Relaxed point defects in YPt8 (I4/mmm)

Each is one defect in a periodic cell, named by the atoms that it adds and removes. Nearby atoms may have rearranged, and its site needn't be the most stable one. Unless it was free, the lattice is the bulk crystal's, which may come from another functional.

One Pt vacancy (Pt47Y6), relaxed in r2SCAN:
53
Lattice="8.5185 0 -4.0026 8.5185 -8.5185 -8.0053 0 0 -12.0079" pbc="T T T"
Pt 11.425 -8.502 -20.009
Pt 14.257 -5.774 -20.011
Pt 10.089 -6.961 -18.156
Y 12.675 -4.371 -18.137
Pt 9.875 -4.205 -18.058
Pt 12.86 -7.171 -18.047
Pt 7.111 -7.052 -18.044
Y 8.581 -8.465 -16.08
Pt 11.351 -5.727 -16.033
Pt 14.197 -5.712 -16.04
Pt 8.575 -5.635 -16.044
Pt 11.341 -2.885 -16.041
Pt 8.495 -2.823 -15.991
Pt 7.139 -7.096 -13.999
Pt 9.969 -7.068 -14.009
Pt 12.787 -7.144 -14.014
Pt 7.065 -4.277 -14.031
Y 12.75 -4.287 -14.009
Pt 9.893 -4.25 -14.005
Pt 4.254 -1.459 -14.02
Pt 7.081 -1.427 -14.027
Pt 11.402 -8.462 -11.974
Pt 11.31 -5.686 -11.985
Pt 14.152 -5.696 -11.978
Pt 8.51 -5.617 -11.974
Pt 5.661 -2.866 -12.046
Pt 8.478 -2.801 -12.049
Pt 11.325 -2.84 -11.979
Pt 5.712 -0.05 -12.021
Y 8.572 -8.456 -11.939
Pt 12.832 -7.162 -9.961
Pt 7.082 -7.024 -9.983
Pt 7.069 -4.23 -10
Pt 9.866 -4.177 -9.972
Pt 1.495 -1.436 -10.03
Pt 4.289 -1.449 -10.013
Pt 7.097 -1.421 -10.007
Pt 10.076 -6.948 -9.862
Y 12.666 -4.362 -9.882
Y 8.554 -8.483 -8.005
Pt 8.535 -5.612 -8.009
Pt 5.653 -2.858 -7.967
Pt 8.469 -2.807 -7.992
Pt 11.263 -2.78 -8.008
Pt 2.901 -0.008 -8.039
Pt 5.717 -0.041 -7.964
Pt 7.059 -4.265 -5.993
Pt 4.241 -1.454 -5.982
Pt 1.423 -1.379 -6.014
Pt 7.092 -1.438 -5.986
Pt 5.668 -2.85 -4.003
Pt 5.695 -0.023 -4.022
Pt 1.467 -1.407 -1.969
